Relaxed structures: I4/mmm TiGa3(001) on Fm-3m Al(100)

9 cells of TiGa3(001) on 16 of Al(100), with [010] along [011]; the film is strained by +0.0% and +0.0% in the plane and +0.2% along its normal. The learned potential PET-MAD placed the film on the substrate, for up to three pairs of terminations. DFT then relaxed up to 6 Å on each side of the interface, with the rest of the substrate held and the rest of the film rigid, and the same atoms of each slab alone.

The interface (96 Al, 81 Ga and 27 Ti atoms), relaxed in r2SCAN+rVV10:
204
Lattice="11.2508 0 0 0 11.2508 0 0 0 38.4" pbc="T T F"
Al 1.404 1.403 7.607
Al 4.217 1.403 7.607
Al 7.029 1.403 7.607
Al 9.842 1.403 7.607
Al 1.404 4.216 7.607
Al 4.217 4.216 7.607
Al 7.029 4.216 7.607
Al 9.842 4.216 7.607
Al 1.404 7.028 7.607
Al 4.217 7.028 7.607
Al 7.029 7.028 7.607
Al 9.842 7.028 7.607
Al 1.404 9.841 7.607
Al 4.217 9.841 7.607
Al 7.029 9.841 7.607
Al 9.842 9.841 7.607
Al 2.81 2.811 9.637
Al 5.623 2.811 9.637
Al 8.435 2.811 9.637
Al 11.248 2.811 9.637
Al 2.81 5.624 9.637
Al 5.623 5.624 9.637
Al 8.435 5.624 9.637
Al 11.248 5.624 9.637
Al 2.81 8.436 9.637
Al 5.623 8.436 9.637
Al 8.435 8.436 9.637
Al 11.248 8.436 9.637
Al 2.81 11.249 9.637
Al 5.623 11.249 9.637
Al 8.435 11.249 9.637
Al 11.248 11.249 9.637
Al 1.406 1.406 11.651
Al 4.219 1.406 11.651
Al 7.031 1.406 11.651
Al 9.844 1.406 11.651
Al 1.406 4.219 11.651
Al 4.219 4.219 11.651
Al 7.031 4.219 11.651
Al 9.844 4.219 11.651
Al 1.406 7.031 11.651
Al 4.219 7.031 11.651
Al 7.031 7.031 11.651
Al 9.844 7.031 11.651
Al 1.406 9.844 11.651
Al 4.219 9.844 11.651
Al 7.031 9.844 11.651
Al 9.844 9.844 11.651
Al 5.628 5.624 13.644
Al 5.617 0.001 13.657
Al 0.005 2.818 13.66
Al 2.824 2.812 13.662
Al 5.619 2.803 13.654
Al 8.431 2.821 13.656
Al -0.001 5.634 13.657
Al 2.809 5.627 13.656
Al 8.448 5.633 13.654
Al 0.003 8.429 13.666
Al 2.82 8.431 13.666
Al 5.624 8.442 13.656
Al 8.439 8.427 13.662
Al 0.003 11.249 13.665
Al 2.823 11.248 13.666
Al 8.433 11.246 13.66
Al 9.82 1.433 15.624
Al 1.452 1.418 15.676
Al 6.983 1.402 15.706
Al 4.246 4.229 15.701
Al 7.003 4.25 15.687
Al 1.426 4.258 15.704
Al 9.851 4.269 15.706
Al 1.413 7.014 15.75
Al 4.257 6.995 15.684
Al 7.024 7.006 15.701
Al 1.439 9.814 15.686
Al 6.994 9.826 15.704
Al 9.835 9.8 15.675
Al 4.228 1.388 15.774
Al 9.864 7.024 15.773
Al 4.238 9.839 15.751
Al 11.215 0.038 17.455
Al 8.417 2.836 17.549
Al 8.46 0.009 17.557
Al 11.245 2.794 17.559
Al 2.897 8.354 17.645
Al 2.792 2.877 17.657
Al 5.639 2.893 17.735
Al 2.966 5.614 17.737
Al 8.361 5.615 17.736
Al 5.639 8.287 17.735
Al 8.377 8.463 17.656
Al 0.078 5.594 17.837
Al 0.06 8.564 17.754
Al 2.688 11.194 17.757
Al 5.661 11.177 17.837
Al 5.651 5.602 17.896
Ga 9.616 1.643 19.669
Ga 2.116 1.663 19.9
Ti 4.017 7.243 19.916
Ga 9.597 9.145 19.896
Ga 5.841 1.65 20.025
Ti 4.004 3.609 19.965
Ti 7.67 3.59 19.979
Ga 9.61 5.419 20.024
Ti 7.651 7.256 19.967
Ga 2.118 9.142 19.972
Ti 0.269 10.992 20.046
Ti 0.255 3.569 20.056
Ga 2.087 5.422 20.146
Ti 0.249 7.275 20.085
Ga 5.838 9.173 20.142
Ti 3.985 11.012 20.085
Ti 7.691 11.006 20.056
Ga 5.849 5.411 20.439
Ga 0.21 1.653 22.143
Ga 7.766 1.658 22.14
Ga 9.603 3.495 22.14
Ga 9.607 11.05 22.143
Ga 3.958 1.662 22.17
Ga 2.102 3.5 22.191
Ga 5.853 3.474 22.239
Ga 0.207 5.407 22.223
Ga 7.787 5.408 22.239
Ga 2.104 7.306 22.204
Ga 9.599 7.303 22.17
Ga 0.215 9.161 22.189
Ga 3.955 9.156 22.204
Ga 7.76 9.159 22.19
Ga 2.1 11.045 22.189
Ga 5.854 11.053 22.223
Ga 3.934 5.409 22.256
Ga 5.852 7.327 22.256
Ti 9.603 1.658 24.346
Ti 2.1 1.659 24.352
Ti 5.854 1.661 24.354
Ga 0.222 3.527 24.36
Ga 3.973 3.526 24.385
Ga 7.737 3.524 24.368
Ti 2.103 5.407 24.358
Ti 5.853 5.407 24.359
Ti 9.6 5.406 24.354
Ga 0.223 7.286 24.375
Ga 3.973 7.288 24.392
Ga 7.735 7.288 24.385
Ti 2.101 9.159 24.354
Ti 5.854 9.158 24.358
Ti 9.602 9.161 24.352
Ga 0.223 11.038 24.354
Ga 3.975 11.038 24.375
Ga 7.734 11.039 24.36
Ga 0.227 1.66 26.541
Ga 3.977 1.66 26.541
Ga 7.728 1.66 26.541
Ga 2.102 3.535 26.539
Ga 5.852 3.535 26.539
Ga 9.603 3.535 26.539
Ga 0.227 5.411 26.541
Ga 3.977 5.411 26.541
Ga 7.728 5.411 26.541
Ga 2.102 7.285 26.539
Ga 5.852 7.285 26.539
Ga 9.603 7.285 26.539
Ga 0.227 9.161 26.541
Ga 3.977 9.161 26.541
Ga 7.728 9.161 26.541
Ga 2.102 11.036 26.539
Ga 5.852 11.036 26.539
Ga 9.603 11.036 26.539
Ti 0.226 3.529 28.639
Ti 3.976 3.529 28.639
Ti 7.726 3.529 28.639
Ti 0.226 7.279 28.639
Ti 3.976 7.279 28.639
Ti 7.726 7.279 28.639
Ti 0.226 11.029 28.639
Ti 3.976 11.029 28.639
Ti 7.726 11.029 28.639
Ga 2.104 1.655 28.752
Ga 5.854 1.655 28.752
Ga 9.604 1.655 28.752
Ga 2.104 5.406 28.752
Ga 5.854 5.406 28.752
Ga 9.604 5.406 28.752
Ga 2.104 9.156 28.752
Ga 5.854 9.156 28.752
Ga 9.604 9.156 28.752
Ga 0.227 1.662 30.877
Ga 3.977 1.662 30.877
Ga 7.727 1.662 30.877
Ga 2.1 3.537 30.884
Ga 5.85 3.537 30.884
Ga 9.6 3.537 30.884
Ga 0.227 5.412 30.877
Ga 3.977 5.412 30.877
Ga 7.727 5.412 30.877
Ga 2.1 7.287 30.884
Ga 5.85 7.287 30.884
Ga 9.6 7.287 30.884
Ga 0.227 9.162 30.877
Ga 3.977 9.162 30.877
Ga 7.727 9.162 30.877
Ga 2.1 11.037 30.884
Ga 5.85 11.037 30.884
Ga 9.6 11.037 30.884

The strained slab of I4/mmm TiGa3(001) alone (81 Ga and 27 Ti atoms), relaxed in r2SCAN+rVV10:
108
Lattice="11.2508 0 0 0 11.2508 0 0 0 25.6" pbc="T T F"
Ga 2.105 1.656 7.253
Ga 5.855 1.656 7.253
Ga 9.605 1.656 7.253
Ga 2.105 5.406 7.253
Ga 5.855 5.406 7.253
Ga 9.605 5.406 7.253
Ga 2.105 9.156 7.253
Ga 5.855 9.156 7.253
Ga 9.605 9.156 7.253
Ti 0.23 3.532 7.574
Ti 3.981 3.532 7.574
Ti 7.731 3.532 7.574
Ti 0.23 7.282 7.574
Ti 3.981 7.282 7.574
Ti 7.731 7.282 7.574
Ti 0.23 11.033 7.574
Ti 3.981 11.033 7.574
Ti 7.731 11.033 7.574
Ga 0.23 1.658 9.619
Ga 3.98 1.658 9.619
Ga 7.731 1.658 9.619
Ga 2.105 3.532 9.619
Ga 5.855 3.532 9.619
Ga 9.606 3.532 9.619
Ga 0.23 5.408 9.619
Ga 3.98 5.408 9.619
Ga 7.731 5.408 9.619
Ga 2.105 7.282 9.619
Ga 5.855 7.282 9.619
Ga 9.606 7.282 9.619
Ga 0.23 9.158 9.619
Ga 3.98 9.158 9.619
Ga 7.731 9.158 9.619
Ga 2.105 11.033 9.619
Ga 5.855 11.033 9.619
Ga 9.606 11.033 9.619
Ga 0.229 3.533 11.764
Ga 3.979 3.533 11.764
Ga 7.729 3.533 11.764
Ga 0.229 7.284 11.764
Ga 3.979 7.284 11.764
Ga 7.729 7.284 11.764
Ga 0.229 11.034 11.764
Ga 3.979 11.034 11.764
Ga 7.729 11.034 11.764
Ti 2.104 1.658 11.869
Ti 5.854 1.658 11.869
Ti 9.605 1.658 11.869
Ti 2.104 5.408 11.869
Ti 5.854 5.408 11.869
Ti 9.605 5.408 11.869
Ti 2.104 9.159 11.869
Ti 5.854 9.159 11.869
Ti 9.605 9.159 11.869
Ga 0.228 1.662 14.023
Ga 3.978 1.662 14.023
Ga 7.729 1.662 14.023
Ga 2.103 3.537 14.021
Ga 5.853 3.537 14.021
Ga 9.604 3.537 14.021
Ga 0.228 5.412 14.023
Ga 3.978 5.412 14.023
Ga 7.729 5.412 14.023
Ga 2.103 7.287 14.021
Ga 5.853 7.287 14.021
Ga 9.604 7.287 14.021
Ga 0.228 9.163 14.023
Ga 3.978 9.163 14.023
Ga 7.729 9.163 14.023
Ga 2.103 11.037 14.021
Ga 5.853 11.037 14.021
Ga 9.604 11.037 14.021
Ti 0.227 3.531 16.121
Ti 3.977 3.531 16.121
Ti 7.728 3.531 16.121
Ti 0.227 7.281 16.121
Ti 3.977 7.281 16.121
Ti 7.728 7.281 16.121
Ti 0.227 11.031 16.121
Ti 3.977 11.031 16.121
Ti 7.728 11.031 16.121
Ga 2.105 1.657 16.234
Ga 5.855 1.657 16.234
Ga 9.606 1.657 16.234
Ga 2.105 5.407 16.234
Ga 5.855 5.407 16.234
Ga 9.606 5.407 16.234
Ga 2.105 9.158 16.234
Ga 5.855 9.158 16.234
Ga 9.606 9.158 16.234
Ga 0.228 1.663 18.359
Ga 3.978 1.663 18.359
Ga 7.729 1.663 18.359
Ga 2.101 3.539 18.366
Ga 5.851 3.539 18.366
Ga 9.601 3.539 18.366
Ga 0.228 5.414 18.359
Ga 3.978 5.414 18.359
Ga 7.729 5.414 18.359
Ga 2.101 7.289 18.366
Ga 5.851 7.289 18.366
Ga 9.601 7.289 18.366
Ga 0.228 9.164 18.359
Ga 3.978 9.164 18.359
Ga 7.729 9.164 18.359
Ga 2.101 11.039 18.366
Ga 5.851 11.039 18.366
Ga 9.601 11.039 18.366

The interface (96 Al, 81 Ga and 27 Ti atoms), relaxed in r2SCAN+rVV10:
204
Lattice="11.2508 0 0 0 11.2508 0 0 0 38.4" pbc="T T F"
Al 1.404 1.403 7.543
Al 4.217 1.403 7.543
Al 7.029 1.403 7.543
Al 9.842 1.403 7.543
Al 1.404 4.216 7.543
Al 4.217 4.216 7.543
Al 7.029 4.216 7.543
Al 9.842 4.216 7.543
Al 1.404 7.028 7.543
Al 4.217 7.028 7.543
Al 7.029 7.028 7.543
Al 9.842 7.028 7.543
Al 1.404 9.841 7.543
Al 4.217 9.841 7.543
Al 7.029 9.841 7.543
Al 9.842 9.841 7.543
Al 2.81 2.811 9.572
Al 5.623 2.811 9.572
Al 8.435 2.811 9.572
Al 11.248 2.811 9.572
Al 2.81 5.624 9.572
Al 5.623 5.624 9.572
Al 8.435 5.624 9.572
Al 11.248 5.624 9.572
Al 2.81 8.436 9.572
Al 5.623 8.436 9.572
Al 8.435 8.436 9.572
Al 11.248 8.436 9.572
Al 2.81 11.249 9.572
Al 5.623 11.249 9.572
Al 8.435 11.249 9.572
Al 11.248 11.249 9.572
Al 1.406 1.406 11.586
Al 4.219 1.406 11.586
Al 7.031 1.406 11.586
Al 9.844 1.406 11.586
Al 1.406 4.219 11.586
Al 4.219 4.219 11.586
Al 7.031 4.219 11.586
Al 9.844 4.219 11.586
Al 1.406 7.031 11.586
Al 4.219 7.031 11.586
Al 7.031 7.031 11.586
Al 9.844 7.031 11.586
Al 1.406 9.844 11.586
Al 4.219 9.844 11.586
Al 7.031 9.844 11.586
Al 9.844 9.844 11.586
Al 0.007 0.003 13.592
Al 5.618 0.003 13.592
Al 8.438 0.014 13.582
Al 2.813 2.807 13.582
Al 5.641 2.816 13.599
Al 8.438 2.826 13.611
Al 11.234 2.816 13.598
Al 2.813 5.631 13.581
Al 5.642 5.622 13.599
Al 8.438 5.612 13.612
Al 11.234 5.622 13.599
Al 0.007 8.435 13.592
Al 2.812 8.444 13.602
Al 5.618 8.434 13.592
Al 8.438 8.424 13.582
Al 2.812 11.245 13.603
Al 1.407 1.395 15.629
Al 4.218 1.395 15.629
Al 7.043 1.433 15.644
Al 9.833 1.433 15.644
Al 1.379 4.219 15.569
Al 4.247 4.219 15.57
Al 1.407 7.044 15.627
Al 4.219 7.044 15.627
Al 7.043 7.005 15.646
Al 9.833 7.006 15.646
Al 7.019 9.844 15.558
Al 9.858 9.844 15.56
Al 7.067 4.22 15.737
Al 9.809 4.22 15.735
Al 1.436 9.845 15.684
Al 4.189 9.845 15.683
Al 2.812 2.847 17.488
Al 2.812 5.594 17.485
Al 8.438 8.478 17.509
Al 8.438 11.212 17.505
Al 0.025 2.814 17.605
Al 5.6 2.813 17.609
Al 0.027 5.626 17.608
Al 5.599 5.626 17.611
Al 5.645 8.447 17.55
Al 11.232 8.447 17.552
Al 5.646 11.242 17.551
Al 11.231 11.242 17.553
Al 2.813 0.045 17.717
Al 2.813 8.395 17.711
Al 8.439 2.74 17.832
Al 8.439 5.698 17.836
Ga 0.95 4.212 19.822
Ga 4.688 4.212 19.826
Ga 6.591 9.837 19.778
Ga 10.297 9.837 19.781
Ga 0.949 0.473 19.914
Ga 4.688 0.473 19.915
Ga 0.949 7.949 19.912
Ga 4.688 7.949 19.913
Ga 2.819 9.837 19.947
Ga 8.444 0.507 19.981
Ga 2.819 2.315 19.966
Ga 6.589 2.348 19.97
Ga 10.298 2.348 19.969
Ga 8.444 4.212 20.045
Ga 2.819 6.107 19.966
Ga 6.59 6.075 19.973
Ga 10.298 6.075 19.972
Ga 8.444 7.915 19.982
Ti 2.819 0.463 21.981
Ti 6.569 0.454 21.971
Ti 10.319 0.454 21.971
Ti 2.818 4.211 21.956
Ti 6.556 4.211 22.016
Ti 10.332 4.211 22.015
Ti 2.819 7.96 21.981
Ti 6.569 7.969 21.972
Ti 10.319 7.969 21.972
Ga 0.936 9.837 22.021
Ga 4.701 9.837 22.021
Ga 0.943 2.339 22.093
Ga 4.694 2.339 22.095
Ga 0.943 6.084 22.094
Ga 4.694 6.084 22.095
Ga 8.444 9.837 22.066
Ga 8.444 2.337 22.18
Ga 8.444 6.086 22.182
Ga 8.444 0.448 24.202
Ga 0.943 0.454 24.186
Ga 4.695 0.453 24.186
Ga 2.818 2.336 24.195
Ga 6.559 2.334 24.207
Ga 10.329 2.334 24.206
Ga 0.946 4.211 24.197
Ga 4.691 4.211 24.198
Ga 8.444 4.211 24.218
Ga 2.818 6.087 24.195
Ga 6.559 6.088 24.207
Ga 10.329 6.088 24.207
Ga 0.943 7.969 24.186
Ga 4.695 7.969 24.186
Ga 8.444 7.975 24.202
Ga 2.819 9.837 24.175
Ga 6.564 9.837 24.184
Ga 10.324 9.837 24.183
Ti 0.943 2.337 26.334
Ti 4.693 2.337 26.334
Ti 8.444 2.337 26.334
Ti 0.943 6.087 26.334
Ti 4.693 6.087 26.334
Ti 8.444 6.087 26.334
Ti 0.943 9.837 26.334
Ti 4.693 9.837 26.334
Ti 8.444 9.837 26.334
Ga 2.82 0.461 26.451
Ga 6.57 0.461 26.451
Ga 10.321 0.461 26.451
Ga 2.82 4.211 26.451
Ga 6.57 4.211 26.451
Ga 10.321 4.211 26.451
Ga 2.82 7.962 26.451
Ga 6.57 7.962 26.451
Ga 10.321 7.962 26.451
Ga 0.946 0.462 28.583
Ga 4.696 0.462 28.583
Ga 8.446 0.462 28.583
Ga 2.823 2.336 28.583
Ga 6.574 2.336 28.583
Ga 10.324 2.336 28.583
Ga 0.946 4.212 28.583
Ga 4.696 4.212 28.583
Ga 8.446 4.212 28.583
Ga 2.823 6.086 28.583
Ga 6.574 6.086 28.583
Ga 10.324 6.086 28.583
Ga 0.946 7.963 28.583
Ga 4.696 7.963 28.583
Ga 8.446 7.963 28.583
Ga 2.823 9.837 28.583
Ga 6.574 9.837 28.583
Ga 10.324 9.837 28.583
Ti 2.822 0.454 30.675
Ti 6.572 0.454 30.675
Ti 10.322 0.454 30.675
Ti 2.822 4.204 30.675
Ti 6.572 4.204 30.675
Ti 10.322 4.204 30.675
Ti 2.822 7.954 30.675
Ti 6.572 7.954 30.675
Ti 10.322 7.954 30.675
Ga 0.947 2.325 30.992
Ga 4.697 2.325 30.992
Ga 8.447 2.325 30.992
Ga 0.947 6.075 30.992
Ga 4.697 6.075 30.992
Ga 8.447 6.075 30.992
Ga 0.947 9.825 30.992
Ga 4.697 9.825 30.992
Ga 8.447 9.825 30.992

The strained slab of I4/mmm TiGa3(001) alone (81 Ga and 27 Ti atoms), relaxed in r2SCAN+rVV10:
108
Lattice="11.2508 0 0 0 11.2508 0 0 0 25.6" pbc="T T F"
Ga 0.944 0.465 7.303
Ga 4.694 0.465 7.303
Ga 8.444 0.465 7.303
Ga 2.819 2.34 7.304
Ga 6.569 2.34 7.304
Ga 10.32 2.34 7.304
Ga 0.944 4.215 7.303
Ga 4.694 4.215 7.303
Ga 8.444 4.215 7.303
Ga 2.819 6.091 7.303
Ga 6.569 6.091 7.303
Ga 10.32 6.091 7.303
Ga 0.944 7.966 7.303
Ga 4.694 7.965 7.303
Ga 8.444 7.965 7.303
Ga 2.819 9.841 7.303
Ga 6.569 9.841 7.303
Ga 10.319 9.841 7.303
Ti 2.819 0.465 9.4
Ti 6.569 0.465 9.4
Ti 10.319 0.465 9.4
Ti 2.819 4.215 9.399
Ti 6.569 4.215 9.399
Ti 10.319 4.215 9.399
Ti 2.819 7.965 9.4
Ti 6.569 7.965 9.4
Ti 10.319 7.965 9.4
Ga 0.944 2.34 9.466
Ga 4.694 2.34 9.466
Ga 8.444 2.34 9.466
Ga 0.944 6.09 9.465
Ga 4.694 6.09 9.465
Ga 8.444 6.09 9.466
Ga 0.944 9.84 9.465
Ga 4.694 9.84 9.465
Ga 8.444 9.84 9.465
Ga 0.944 0.464 11.567
Ga 4.694 0.464 11.567
Ga 8.444 0.464 11.567
Ga 2.819 2.339 11.567
Ga 6.569 2.339 11.567
Ga 10.319 2.339 11.567
Ga 0.944 4.215 11.567
Ga 4.694 4.215 11.567
Ga 8.444 4.215 11.567
Ga 2.819 6.09 11.567
Ga 6.569 6.09 11.567
Ga 10.319 6.09 11.567
Ga 0.944 7.965 11.567
Ga 4.694 7.965 11.567
Ga 8.444 7.965 11.567
Ga 2.819 9.84 11.567
Ga 6.569 9.84 11.567
Ga 10.319 9.84 11.567
Ti 0.943 2.339 13.712
Ti 4.693 2.339 13.712
Ti 8.444 2.339 13.712
Ti 0.943 6.089 13.712
Ti 4.693 6.089 13.712
Ti 8.444 6.089 13.712
Ti 0.943 9.839 13.712
Ti 4.693 9.839 13.712
Ti 8.444 9.839 13.712
Ga 2.82 0.464 13.829
Ga 6.57 0.464 13.829
Ga 10.321 0.464 13.829
Ga 2.82 4.214 13.829
Ga 6.57 4.214 13.829
Ga 10.321 4.214 13.829
Ga 2.82 7.964 13.829
Ga 6.57 7.964 13.829
Ga 10.321 7.964 13.829
Ga 0.946 0.465 15.961
Ga 4.696 0.465 15.961
Ga 8.446 0.465 15.961
Ga 2.823 2.339 15.962
Ga 6.574 2.339 15.962
Ga 10.324 2.339 15.962
Ga 0.946 4.215 15.961
Ga 4.696 4.215 15.961
Ga 8.446 4.215 15.961
Ga 2.823 6.089 15.962
Ga 6.574 6.089 15.962
Ga 10.324 6.089 15.962
Ga 0.946 7.965 15.961
Ga 4.696 7.965 15.961
Ga 8.446 7.965 15.961
Ga 2.823 9.839 15.962
Ga 6.574 9.839 15.962
Ga 10.324 9.839 15.962
Ti 2.822 0.456 18.054
Ti 6.572 0.456 18.054
Ti 10.322 0.456 18.054
Ti 2.822 4.206 18.054
Ti 6.572 4.206 18.054
Ti 10.322 4.206 18.054
Ti 2.822 7.957 18.054
Ti 6.572 7.957 18.054
Ti 10.322 7.957 18.054
Ga 0.947 2.327 18.37
Ga 4.697 2.327 18.37
Ga 8.447 2.327 18.37
Ga 0.947 6.078 18.37
Ga 4.697 6.078 18.37
Ga 8.447 6.078 18.37
Ga 0.947 9.828 18.37
Ga 4.697 9.828 18.37
Ga 8.447 9.828 18.37
